Relaxed surfaces of GaInO3 (Ibca)

Miller indices refer to the conventional cell with roughly a = 9.7 Å, b = 9.7 Å, c = 9.7 Å. A slab's termination, or an adsorbate's site, needn't be the most stable one. Unless it was free, the lattice is the bulk crystal's, which may come from another functional.

A (111) slab with H2O added as an adsorbate (24 Ga, 2 H, 24 In and 73 O atoms), relaxed in r2SCAN with the first 40 atoms held:
123
Lattice="13.6464 0 0 6.7815 11.9937 0 0 0 22.1386" pbc="T T F"
O 13.732 2.085 5.947
O 8.553 11.347 5.98
O 10.484 2.257 6.101
O 18.939 11.559 6.075
O 6.711 2.171 6.406
O 5.642 5.51 6.411
O 6.682 8.17 6.378
O 8.699 5.167 6.469
O 17.324 8.06 6.484
Ga 0.192 0.29 6.633
O 3.554 1.947 6.59
O 3.171 4.608 6.554
O 11.767 5.179 6.626
O 11.823 11.694 6.644
In 8.639 3.021 6.661
In 5.03 3.427 6.657
O 14.042 10.395 6.726
In 1.766 3.001 6.812
Ga 3.948 6.257 6.88
Ga 7.233 6.401 6.919
In 8.317 9.438 6.863
Ga 10.663 0.47 7
In 12.192 3.108 7.024
In 18.789 9.567 6.979
Ga 3.214 0.141 7.125
Ga 6.84 0.308 7.068
In 15.606 9.128 7.127
Ga 10.253 6.149 7.191
In 12.059 9.699 7.212
O 14.793 7.123 7.305
Ga 13.24 6.096 7.413
O 11.829 7.6 7.399
O 8.737 0.887 7.475
O 8.906 7.477 7.496
O 13.965 4.212 7.819
O 17.065 10.683 7.754
O 1.506 1.041 7.924
O 10.016 10.122 7.904
O 6.832 10.457 7.989
O 11.867 1.304 8.177
O 5.284 3.547 8.792
O 8.504 3.466 8.786
O 3.814 6.279 8.807
O 6.895 6.08 8.853
O 6.659 0.248 9.05
O 10.325 5.903 9.103
O 3.733 0.189 9.269
O 18.508 9.095 9.292
O 15.434 9.169 9.287
O 12.415 9.643 9.295
O 13.344 6.188 9.359
In 15.41 6.952 9.429
O 11.788 3.728 9.506
In 8.432 1.424 9.581
In 8.6 7.055 9.708
In 11.841 7.595 9.661
Ga 6.883 4.314 9.81
Ga 13.707 4.32 9.814
Ga 3.79 4.476 9.764
Ga 6.528 10.182 9.795
Ga 10.177 10.327 9.816
Ga 17.099 10.308 9.818
In 5.161 1.566 9.9
Ga 9.976 4.161 9.857
Ga 14.039 10.433 9.858
In 1.93 1.057 9.958
O 15.623 4.913 10.132
In 5.332 7.209 10.051
In 12.004 1.685 10.205
O 14.065 2.451 10.274
O 10.017 8.438 10.333
O 8.21 10.949 10.341
O 15.686 11.529 10.351
O 18.797 11.453 10.358
O 3.436 2.736 10.51
O 7.11 8.387 10.574
O 9.953 2.351 10.825
O 6.871 2.556 10.767
O 8.483 5.086 10.831
O 5.264 5.169 10.843
O 15.549 7.338 11.458
O 12.257 7.614 11.701
O 13.705 10.164 11.666
O 10.549 10.49 11.685
O 13.45 4.427 11.812
O 17.135 9.95 11.893
O 4.864 1.177 12.095
O 1.944 1.053 12.224
Ga 14.175 2.545 12.217
O 5.039 7.757 12.16
O 12.62 1.518 12.333
Ga 3.512 2.495 12.423
Ga 10.544 8.47 12.429
In 8.558 10.949 12.507
In 18.607 11.497 12.51
In 15.221 5.538 12.608
Ga 16.75 8.172 12.639
Ga 6.94 8.335 12.554
Ga 6.532 2.239 12.697
In 15.4 11.067 12.661
Ga 9.826 2.372 12.752
In 12 5.629 12.811
In 12.197 11.223 12.757
O 6.542 10.25 12.925
O 2.002 3.468 13.007
In 8.733 5.197 12.966
In 5.13 5.619 12.967
O 10.211 6.672 13.005
Ga 13.562 8.363 12.995
O 8.736 8.912 12.961
O 10.599 4.018 13.093
O 10.095 0.57 13.154
O 8.126 3.119 13.218
O 5.065 3.47 13.163
O 7.059 6.462 13.227
O 7.069 0.469 13.257
O 16.931 6.387 13.536
O 15.247 9.074 13.567
O 13.671 6.562 13.677
O 11.95 9.278 13.669
O 10.252 11.136 14.459
H 10.716 10.26 14.561
H 10.148 11.517 15.337

A (111) slab with H2O added as an adsorbate (24 Ga, 2 H, 24 In and 73 O atoms), relaxed in r2SCAN with the first 40 atoms held:
123
Lattice="13.6464 0 0 6.7815 11.9937 0 0 0 22.1386" pbc="T T F"
O 13.732 2.085 5.947
O 8.553 11.347 5.98
O 10.484 2.257 6.101
O 18.939 11.559 6.075
O 6.711 2.171 6.406
O 5.642 5.51 6.411
O 6.682 8.17 6.378
O 8.699 5.167 6.469
O 17.324 8.06 6.484
Ga 0.192 0.29 6.633
O 3.554 1.947 6.59
O 3.171 4.608 6.554
O 11.767 5.179 6.626
O 11.823 11.694 6.644
In 8.639 3.021 6.661
In 5.03 3.427 6.657
O 14.042 10.395 6.726
In 1.766 3.001 6.812
Ga 3.948 6.257 6.88
Ga 7.233 6.401 6.919
In 8.317 9.438 6.863
Ga 10.663 0.47 7
In 12.192 3.108 7.024
In 18.789 9.567 6.979
Ga 3.214 0.141 7.125
Ga 6.84 0.308 7.068
In 15.606 9.128 7.127
Ga 10.253 6.149 7.191
In 12.059 9.699 7.212
O 14.793 7.123 7.305
Ga 13.24 6.096 7.413
O 11.829 7.6 7.399
O 8.737 0.887 7.475
O 8.906 7.477 7.496
O 13.965 4.212 7.819
O 17.065 10.683 7.754
O 1.506 1.041 7.924
O 10.016 10.122 7.904
O 6.832 10.457 7.989
O 11.867 1.304 8.177
O 8.496 3.461 8.777
O 5.279 3.551 8.789
O 6.868 6.068 8.832
O 3.784 6.282 8.816
O 6.648 0.248 9.047
O 10.322 5.896 9.102
O 3.724 0.178 9.282
O 18.515 9.098 9.276
O 15.443 9.171 9.29
O 12.45 9.621 9.283
O 13.339 6.192 9.367
O 11.775 3.725 9.474
In 15.388 6.989 9.457
In 8.42 1.422 9.58
In 11.842 7.601 9.646
In 8.565 7.012 9.677
Ga 9.966 4.152 9.846
Ga 6.868 4.297 9.8
Ga 13.67 4.324 9.817
Ga 3.783 4.489 9.784
Ga 6.562 10.185 9.804
Ga 10.142 10.337 9.823
Ga 17.108 10.313 9.821
In 5.149 1.564 9.896
Ga 14.034 10.435 9.894
In 1.912 1.051 9.956
In 5.331 7.216 10.032
In 11.999 1.687 10.199
O 15.628 4.99 10.242
O 14.056 2.472 10.253
O 9.971 8.408 10.253
O 18.834 11.46 10.347
O 8.258 10.923 10.381
O 15.667 11.531 10.353
O 3.417 2.754 10.487
O 7.108 8.377 10.56
O 9.951 2.359 10.821
O 6.866 2.554 10.759
O 8.459 5.074 10.813
O 5.269 5.182 10.831
O 15.334 7.478 11.525
O 12.188 7.709 11.72
O 13.698 10.147 11.713
O 10.641 10.323 11.69
O 13.4 4.426 11.793
O 17.148 9.971 11.829
O 4.849 1.162 12.042
O 5.029 7.779 12.144
O 1.928 1.08 12.151
Ga 14.163 2.541 12.204
Ga 10.376 8.393 12.2
O 12.602 1.532 12.32
Ga 3.481 2.457 12.416
Ga 6.915 8.363 12.539
In 18.624 11.499 12.499
In 15.205 5.505 12.554
Ga 16.774 8.198 12.627
In 8.665 10.984 12.637
Ga 6.513 2.222 12.685
In 15.395 11.087 12.68
Ga 9.834 2.376 12.753
In 11.988 5.656 12.814
Ga 13.787 8.337 12.772
In 8.695 5.17 12.95
O 10.167 6.652 12.91
O 8.708 8.888 12.938
O 6.575 10.277 12.926
In 12.1 11.25 12.919
O 1.978 3.458 13.003
In 5.133 5.592 12.95
O 10.102 0.572 13.145
O 5.049 3.45 13.14
O 10.585 4.031 13.11
O 8.116 3.103 13.202
O 7.038 6.46 13.21
O 7.041 0.469 13.27
O 16.919 6.369 13.412
O 13.687 6.571 13.612
O 15.385 9.111 13.606
O 12.414 9.311 13.881
O 10.223 11.506 14.108
H 12.564 9.225 14.827
H 10.187 10.998 14.924

A (111) slab with NH3 added as an adsorbate (24 Ga, 3 H, 24 In, 1 N and 72 O atoms), relaxed in r2SCAN with the first 40 atoms held:
124
Lattice="13.6464 0 0 6.7815 11.9937 0 0 0 22.1386" pbc="T T F"
O 13.732 2.085 5.947
O 8.553 11.347 5.98
O 10.484 2.257 6.101
O 18.939 11.559 6.075
O 6.711 2.171 6.406
O 5.642 5.51 6.411
O 6.682 8.17 6.378
O 8.699 5.167 6.469
O 17.324 8.06 6.484
Ga 0.192 0.29 6.633
O 3.554 1.947 6.59
O 3.171 4.608 6.554
O 11.767 5.179 6.626
O 11.823 11.694 6.644
In 8.639 3.021 6.661
In 5.03 3.427 6.657
O 14.042 10.395 6.726
In 1.766 3.001 6.812
Ga 3.948 6.257 6.88
Ga 7.233 6.401 6.919
In 8.317 9.438 6.863
Ga 10.663 0.47 7
In 12.192 3.108 7.024
In 18.789 9.567 6.979
Ga 3.214 0.141 7.125
Ga 6.84 0.308 7.068
In 15.606 9.128 7.127
Ga 10.253 6.149 7.191
In 12.059 9.699 7.212
O 14.793 7.123 7.305
Ga 13.24 6.096 7.413
O 11.829 7.6 7.399
O 8.737 0.887 7.475
O 8.906 7.477 7.496
O 13.965 4.212 7.819
O 17.065 10.683 7.754
O 1.506 1.041 7.924
O 10.016 10.122 7.904
O 6.832 10.457 7.989
O 11.867 1.304 8.177
O 5.286 3.542 8.79
O 8.5 3.466 8.789
O 3.815 6.275 8.806
O 6.898 6.076 8.852
O 6.66 0.248 9.049
O 10.325 5.905 9.104
O 3.727 0.18 9.283
O 18.511 9.092 9.285
O 15.455 9.16 9.284
O 12.447 9.63 9.284
O 13.343 6.189 9.361
In 15.411 6.947 9.429
O 11.784 3.728 9.506
In 8.432 1.423 9.58
In 8.602 7.057 9.707
In 11.843 7.603 9.666
Ga 6.882 4.311 9.809
Ga 13.702 4.323 9.812
Ga 3.792 4.473 9.76
Ga 6.527 10.176 9.793
Ga 10.123 10.329 9.832
Ga 17.107 10.305 9.812
Ga 14.061 10.425 9.837
In 5.158 1.558 9.902
Ga 9.974 4.163 9.859
In 1.923 1.061 9.96
In 5.333 7.203 10.042
O 15.624 4.909 10.13
In 12.002 1.685 10.204
O 14.059 2.458 10.265
O 10.017 8.446 10.326
O 15.695 11.526 10.341
O 8.201 10.948 10.356
O 18.8 11.449 10.356
O 3.445 2.736 10.509
O 7.106 8.383 10.561
O 9.951 2.347 10.824
O 6.864 2.549 10.771
O 8.485 5.086 10.836
O 5.266 5.163 10.839
O 15.546 7.334 11.459
O 13.737 10.138 11.644
O 12.241 7.608 11.711
O 10.524 10.492 11.714
O 13.449 4.429 11.813
O 17.141 9.941 11.886
O 4.854 1.158 12.119
O 5.039 7.745 12.149
O 1.94 1.079 12.197
Ga 14.177 2.551 12.211
O 12.626 1.512 12.331
Ga 3.501 2.493 12.418
Ga 6.932 8.317 12.543
Ga 10.539 8.471 12.461
In 8.535 10.957 12.549
In 18.609 11.493 12.506
In 15.22 5.539 12.611
Ga 16.752 8.165 12.635
Ga 6.529 2.233 12.696
In 15.416 11.057 12.654
In 12.237 11.186 12.701
Ga 9.821 2.367 12.751
In 12 5.627 12.816
O 8.716 8.875 12.935
O 6.525 10.232 12.946
O 2 3.476 13.019
In 8.736 5.197 12.971
In 5.126 5.607 12.964
Ga 13.564 8.36 13.001
O 10.597 4.012 13.088
O 10.219 6.67 13.053
O 7.082 0.457 13.228
O 10.1 0.566 13.155
O 8.123 3.113 13.221
O 5.06 3.46 13.162
O 7.051 6.445 13.232
O 16.934 6.387 13.538
O 15.256 9.07 13.57
O 13.672 6.562 13.683
O 11.966 9.307 13.662
H 10.123 10.43 14.813
N 9.326 11.068 14.756
H 9.578 11.952 15.185
H 8.587 10.649 15.313

A (111) slab with NH3 added as an adsorbate (24 Ga, 3 H, 24 In, 1 N and 72 O atoms), relaxed in r2SCAN with the first 40 atoms held:
124
Lattice="13.6464 0 0 6.7815 11.9937 0 0 0 22.1386" pbc="T T F"
O 13.732 2.085 5.947
O 8.553 11.347 5.98
O 10.484 2.257 6.101
O 18.939 11.559 6.075
O 6.711 2.171 6.406
O 5.642 5.51 6.411
O 6.682 8.17 6.378
O 8.699 5.167 6.469
O 17.324 8.06 6.484
Ga 0.192 0.29 6.633
O 3.554 1.947 6.59
O 3.171 4.608 6.554
O 11.767 5.179 6.626
O 11.823 11.694 6.644
In 8.639 3.021 6.661
In 5.03 3.427 6.657
O 14.042 10.395 6.726
In 1.766 3.001 6.812
Ga 3.948 6.257 6.88
Ga 7.233 6.401 6.919
In 8.317 9.438 6.863
Ga 10.663 0.47 7
In 12.192 3.108 7.024
In 18.789 9.567 6.979
Ga 3.214 0.141 7.125
Ga 6.84 0.308 7.068
In 15.606 9.128 7.127
Ga 10.253 6.149 7.191
In 12.059 9.699 7.212
O 14.793 7.123 7.305
Ga 13.24 6.096 7.413
O 11.829 7.6 7.399
O 8.737 0.887 7.475
O 8.906 7.477 7.496
O 13.965 4.212 7.819
O 17.065 10.683 7.754
O 1.506 1.041 7.924
O 10.016 10.122 7.904
O 6.832 10.457 7.989
O 11.867 1.304 8.177
O 5.287 3.548 8.792
O 8.507 3.471 8.785
O 3.815 6.281 8.807
O 6.898 6.088 8.856
O 6.658 0.247 9.047
O 10.324 5.909 9.105
O 3.749 0.181 9.285
O 18.496 9.094 9.296
O 15.39 9.182 9.287
O 12.344 9.675 9.327
O 13.347 6.184 9.354
In 15.408 6.952 9.428
O 11.79 3.73 9.507
In 8.436 1.43 9.58
In 8.602 7.078 9.713
In 11.828 7.567 9.673
Ga 6.888 4.322 9.81
Ga 13.713 4.314 9.815
Ga 3.792 4.474 9.761
Ga 6.501 10.188 9.787
Ga 10.349 10.309 9.818
Ga 17.084 10.315 9.823
In 5.169 1.568 9.914
Ga 9.977 4.165 9.862
Ga 14.014 10.457 9.878
In 1.934 1.042 9.953
O 15.625 4.908 10.125
In 5.331 7.208 10.056
In 12.005 1.686 10.205
O 14.072 2.441 10.273
O 8.147 10.977 10.325
O 10.027 8.45 10.353
O 15.679 11.538 10.355
O 18.762 11.457 10.352
O 3.437 2.731 10.508
O 7.106 8.389 10.59
O 9.954 2.356 10.826
O 6.881 2.563 10.767
O 8.486 5.096 10.833
O 5.264 5.167 10.844
O 15.559 7.326 11.453
O 12.271 7.574 11.694
O 13.669 10.209 11.676
O 10.539 10.504 11.736
O 13.458 4.413 11.811
O 17.119 9.947 11.885
O 4.883 1.18 12.094
O 1.954 1.033 12.244
Ga 14.185 2.532 12.215
O 5.029 7.751 12.163
O 12.63 1.504 12.329
Ga 3.528 2.493 12.419
In 8.491 10.92 12.404
Ga 10.562 8.483 12.501
In 18.585 11.496 12.505
In 15.226 5.526 12.606
Ga 16.745 8.169 12.638
Ga 6.928 8.327 12.57
Ga 6.543 2.237 12.697
In 15.383 11.072 12.655
Ga 9.822 2.376 12.753
In 12.006 5.623 12.812
O 6.506 10.233 12.923
In 12.174 11.228 12.881
O 2.014 3.455 13.005
In 8.738 5.206 12.967
In 5.126 5.617 12.969
O 10.215 6.678 13.03
Ga 13.561 8.336 13.005
O 8.73 8.932 13.005
O 10.603 4.02 13.087
O 10.09 0.574 13.157
O 8.129 3.134 13.222
O 5.073 3.47 13.174
O 7.056 6.465 13.235
O 7.095 0.491 13.285
O 16.928 6.382 13.543
O 15.243 9.068 13.557
O 13.684 6.534 13.687
O 11.988 9.216 13.672
N 11.289 11.656 15.018
H 3.658 0.18 15.208
H 11.177 10.692 15.326
H 5.253 0.085 15.561

A (111) slab with NH3 added as an adsorbate (24 Ga, 3 H, 24 In, 1 N and 72 O atoms), relaxed in r2SCAN with the first 40 atoms held:
124
Lattice="13.6464 0 0 6.7815 11.9937 0 0 0 22.1386" pbc="T T F"
O 13.732 2.085 5.947
O 8.553 11.347 5.98
O 10.484 2.257 6.101
O 18.939 11.559 6.075
O 6.711 2.171 6.406
O 5.642 5.51 6.411
O 6.682 8.17 6.378
O 8.699 5.167 6.469
O 17.324 8.06 6.484
Ga 0.192 0.29 6.633
O 3.554 1.947 6.59
O 3.171 4.608 6.554
O 11.767 5.179 6.626
O 11.823 11.694 6.644
In 8.639 3.021 6.661
In 5.03 3.427 6.657
O 14.042 10.395 6.726
In 1.766 3.001 6.812
Ga 3.948 6.257 6.88
Ga 7.233 6.401 6.919
In 8.317 9.438 6.863
Ga 10.663 0.47 7
In 12.192 3.108 7.024
In 18.789 9.567 6.979
Ga 3.214 0.141 7.125
Ga 6.84 0.308 7.068
In 15.606 9.128 7.127
Ga 10.253 6.149 7.191
In 12.059 9.699 7.212
O 14.793 7.123 7.305
Ga 13.24 6.096 7.413
O 11.829 7.6 7.399
O 8.737 0.887 7.475
O 8.906 7.477 7.496
O 13.965 4.212 7.819
O 17.065 10.683 7.754
O 1.506 1.041 7.924
O 10.016 10.122 7.904
O 6.832 10.457 7.989
O 11.867 1.304 8.177
O 5.282 3.538 8.794
O 8.502 3.475 8.798
O 3.814 6.278 8.805
O 6.906 6.079 8.861
O 6.659 0.246 9.046
O 10.321 5.904 9.11
O 3.746 0.182 9.286
O 18.504 9.094 9.282
O 15.412 9.169 9.281
O 12.362 9.671 9.316
O 13.344 6.184 9.355
In 15.408 6.945 9.43
O 11.789 3.732 9.52
In 8.435 1.43 9.577
In 8.605 7.056 9.735
In 11.833 7.581 9.668
Ga 6.896 4.317 9.835
Ga 13.712 4.313 9.813
Ga 3.794 4.463 9.76
Ga 6.514 10.179 9.785
Ga 10.277 10.311 9.814
Ga 17.097 10.314 9.813
Ga 14.036 10.447 9.841
In 5.166 1.565 9.914
Ga 9.972 4.168 9.89
In 1.936 1.046 9.956
In 5.334 7.203 10.035
O 15.63 4.902 10.12
In 12.006 1.686 10.203
O 14.073 2.441 10.274
O 10.024 8.448 10.349
O 8.185 10.956 10.317
O 15.689 11.536 10.337
O 18.787 11.454 10.349
O 3.445 2.724 10.53
O 7.106 8.39 10.583
O 9.957 2.344 10.819
O 6.87 2.543 10.777
O 5.268 5.158 10.835
O 8.488 5.088 10.883
O 15.52 7.324 11.462
O 13.723 10.166 11.64
O 12.28 7.595 11.692
O 10.534 10.503 11.727
O 13.465 4.415 11.808
O 17.122 9.948 11.868
O 4.87 1.154 12.137
O 4.993 7.749 12.121
O 1.941 1.027 12.236
Ga 14.181 2.529 12.218
O 12.626 1.503 12.329
Ga 3.526 2.486 12.442
In 8.49 10.924 12.422
Ga 10.558 8.488 12.499
In 18.588 11.495 12.498
In 15.22 5.519 12.618
Ga 16.744 8.161 12.617
Ga 6.915 8.329 12.554
Ga 6.544 2.217 12.709
Ga 9.831 2.372 12.741
In 15.406 11.059 12.653
In 12.003 5.627 12.778
In 12.234 11.179 12.764
In 5.12 5.618 12.947
O 6.501 10.225 12.914
O 2.007 3.447 13.013
O 10.232 6.693 13.03
Ga 13.585 8.332 12.985
O 8.727 8.933 12.997
O 10.621 4.01 13.076
In 8.737 5.208 13.088
O 10.095 0.566 13.155
O 8.134 3.08 13.228
O 5.079 3.467 13.17
O 7.021 6.506 13.224
O 7.08 0.443 13.276
O 16.926 6.373 13.537
O 15.261 9.063 13.559
O 12.001 9.27 13.649
O 13.672 6.537 13.687
N 8.721 5.235 15.403
H 8.155 6.014 15.722
H 8.345 4.372 15.778
H 9.662 5.363 15.755

A (111) slab with NH3 added as an adsorbate (24 Ga, 3 H, 24 In, 1 N and 72 O atoms), relaxed in r2SCAN with the first 40 atoms held:
124
Lattice="13.6464 0 0 6.7815 11.9937 0 0 0 22.1386" pbc="T T F"
O 13.732 2.085 5.947
O 8.553 11.347 5.98
O 10.484 2.257 6.101
O 18.939 11.559 6.075
O 6.711 2.171 6.406
O 5.642 5.51 6.411
O 6.682 8.17 6.378
O 8.699 5.167 6.469
O 17.324 8.06 6.484
Ga 0.192 0.29 6.633
O 3.554 1.947 6.59
O 3.171 4.608 6.554
O 11.767 5.179 6.626
O 11.823 11.694 6.644
In 8.639 3.021 6.661
In 5.03 3.427 6.657
O 14.042 10.395 6.726
In 1.766 3.001 6.812
Ga 3.948 6.257 6.88
Ga 7.233 6.401 6.919
In 8.317 9.438 6.863
Ga 10.663 0.47 7
In 12.192 3.108 7.024
In 18.789 9.567 6.979
Ga 3.214 0.141 7.125
Ga 6.84 0.308 7.068
In 15.606 9.128 7.127
Ga 10.253 6.149 7.191
In 12.059 9.699 7.212
O 14.793 7.123 7.305
Ga 13.24 6.096 7.413
O 11.829 7.6 7.399
O 8.737 0.887 7.475
O 8.906 7.477 7.496
O 13.965 4.212 7.819
O 17.065 10.683 7.754
O 1.506 1.041 7.924
O 10.016 10.122 7.904
O 6.832 10.457 7.989
O 11.867 1.304 8.177
O 8.495 3.461 8.778
O 5.283 3.553 8.787
O 6.868 6.068 8.831
O 3.782 6.284 8.813
O 6.647 0.248 9.046
O 10.321 5.895 9.101
O 3.724 0.176 9.29
O 18.511 9.099 9.275
O 15.438 9.172 9.29
O 12.443 9.624 9.286
O 13.339 6.191 9.366
O 11.775 3.725 9.475
In 15.385 6.991 9.458
In 8.42 1.421 9.579
In 11.841 7.6 9.643
In 8.565 7.013 9.675
Ga 9.966 4.151 9.847
Ga 6.868 4.298 9.798
Ga 13.67 4.323 9.815
Ga 3.784 4.496 9.773
Ga 6.563 10.186 9.805
Ga 10.148 10.336 9.831
Ga 17.104 10.312 9.822
In 5.15 1.562 9.895
Ga 14.027 10.436 9.902
In 1.907 1.041 9.959
In 5.329 7.218 10.029
In 12 1.687 10.199
O 15.629 4.993 10.243
O 14.058 2.472 10.251
O 9.97 8.407 10.251
O 18.834 11.461 10.347
O 8.258 10.922 10.394
O 15.663 11.531 10.355
O 3.416 2.76 10.47
O 7.104 8.377 10.553
O 9.95 2.358 10.821
O 6.865 2.554 10.759
O 8.46 5.075 10.813
O 5.267 5.182 10.829
O 15.331 7.483 11.525
O 12.187 7.7 11.716
O 13.691 10.15 11.721
O 10.644 10.314 11.703
O 13.402 4.424 11.792
O 17.145 9.971 11.827
O 4.843 1.173 12.049
O 5.027 7.778 12.14
O 1.932 1.094 12.158
Ga 14.166 2.543 12.202
Ga 10.374 8.386 12.195
O 12.605 1.531 12.321
Ga 3.485 2.489 12.385
Ga 6.912 8.36 12.534
In 18.621 11.497 12.498
In 15.205 5.512 12.553
Ga 16.773 8.202 12.628
Ga 6.513 2.223 12.682
In 8.658 10.978 12.662
In 15.389 11.088 12.682
Ga 9.833 2.376 12.753
In 11.991 5.655 12.814
Ga 13.784 8.34 12.775
In 5.131 5.599 12.947
O 10.171 6.65 12.92
O 8.7 8.87 12.925
O 6.567 10.27 12.927
O 1.983 3.468 13.006
In 8.696 5.171 12.95
In 12.085 11.255 12.958
O 10.099 0.572 13.146
O 5.048 3.459 13.141
O 10.587 4.029 13.111
O 8.115 3.104 13.204
O 7.036 6.457 13.212
O 7.038 0.473 13.273
O 16.919 6.375 13.416
O 13.688 6.569 13.615
O 15.387 9.113 13.609
O 12.419 9.286 13.888
N 10.199 11.429 14.229
H 3.273 0.318 14.711
H 12.576 9.178 14.831
H 10.188 10.718 14.955

A (111) slab (24 Ga, 24 In and 72 O atoms), relaxed in r2SCAN with the first 40 atoms held:
120
Lattice="13.6464 0 0 6.7815 11.9937 0 0 0 22.1386" pbc="T T F"
O 13.732 2.085 5.947
O 8.553 11.347 5.98
O 10.484 2.257 6.101
O 18.939 11.559 6.075
O 6.711 2.171 6.406
O 5.642 5.51 6.411
O 6.682 8.17 6.378
O 8.699 5.167 6.469
O 17.324 8.06 6.484
Ga 0.192 0.29 6.633
O 3.554 1.947 6.59
O 3.171 4.608 6.554
O 11.767 5.179 6.626
O 11.823 11.694 6.644
In 8.639 3.021 6.661
In 5.03 3.427 6.657
O 14.042 10.395 6.726
In 1.766 3.001 6.812
Ga 3.948 6.257 6.88
Ga 7.233 6.401 6.919
In 8.317 9.438 6.863
Ga 10.663 0.47 7
In 12.192 3.108 7.024
In 18.789 9.567 6.979
Ga 3.214 0.141 7.125
Ga 6.84 0.308 7.068
In 15.606 9.128 7.127
Ga 10.253 6.149 7.191
In 12.059 9.699 7.212
O 14.793 7.123 7.305
Ga 13.24 6.096 7.413
O 11.829 7.6 7.399
O 8.737 0.887 7.475
O 8.906 7.477 7.496
O 13.965 4.212 7.819
O 17.065 10.683 7.754
O 1.506 1.041 7.924
O 10.016 10.122 7.904
O 6.832 10.457 7.989
O 11.867 1.304 8.177
O 5.283 3.541 8.795
O 8.499 3.469 8.789
O 3.815 6.277 8.808
O 6.898 6.083 8.855
O 6.66 0.246 9.049
O 10.324 5.907 9.106
O 3.744 0.183 9.286
O 18.505 9.091 9.289
O 15.419 9.17 9.281
O 12.374 9.664 9.313
O 13.344 6.188 9.358
In 15.411 6.947 9.428
O 11.788 3.729 9.505
In 8.434 1.427 9.58
In 8.603 7.068 9.711
In 11.834 7.586 9.676
Ga 6.884 4.315 9.815
Ga 13.706 4.318 9.816
Ga 3.792 4.468 9.767
Ga 6.516 10.178 9.787
Ga 10.252 10.315 9.818
Ga 17.098 10.311 9.815
Ga 14.038 10.442 9.843
In 5.165 1.562 9.918
Ga 9.975 4.165 9.862
In 1.934 1.054 9.955
In 5.334 7.204 10.049
O 15.626 4.905 10.129
In 12.003 1.686 10.203
O 14.068 2.447 10.274
O 10.021 8.45 10.344
O 8.192 10.954 10.314
O 15.692 11.534 10.342
O 18.789 11.454 10.351
O 3.444 2.726 10.526
O 7.109 8.387 10.584
O 9.953 2.355 10.823
O 6.869 2.55 10.776
O 8.485 5.092 10.837
O 5.268 5.163 10.842
O 15.544 7.33 11.457
O 13.722 10.162 11.644
O 12.257 7.592 11.709
O 10.531 10.504 11.73
O 13.45 4.421 11.814
O 17.134 9.943 11.875
O 4.861 1.155 12.134
O 1.934 1.031 12.231
Ga 14.172 2.538 12.219
O 5.031 7.745 12.156
O 12.618 1.512 12.327
Ga 3.516 2.485 12.44
In 8.49 10.928 12.425
Ga 10.555 8.49 12.51
In 18.591 11.5 12.503
In 15.222 5.525 12.608
Ga 16.752 8.162 12.632
Ga 6.929 8.324 12.564
Ga 6.537 2.232 12.71
In 15.409 11.058 12.652
Ga 9.823 2.375 12.751
In 12.002 5.634 12.82
In 12.234 11.187 12.763
O 6.508 10.232 12.906
O 2.002 3.453 13.005
In 8.739 5.205 12.973
In 5.13 5.61 12.969
O 10.213 6.686 13.048
Ga 13.58 8.344 12.996
O 8.726 8.932 12.989
O 10.091 0.573 13.149
O 10.598 4.025 13.076
O 7.087 0.462 13.248
O 8.127 3.123 13.221
O 5.071 3.465 13.163
O 7.057 6.462 13.227
O 16.931 6.375 13.53
O 15.263 9.068 13.558
O 13.683 6.549 13.683
O 12 9.281 13.653
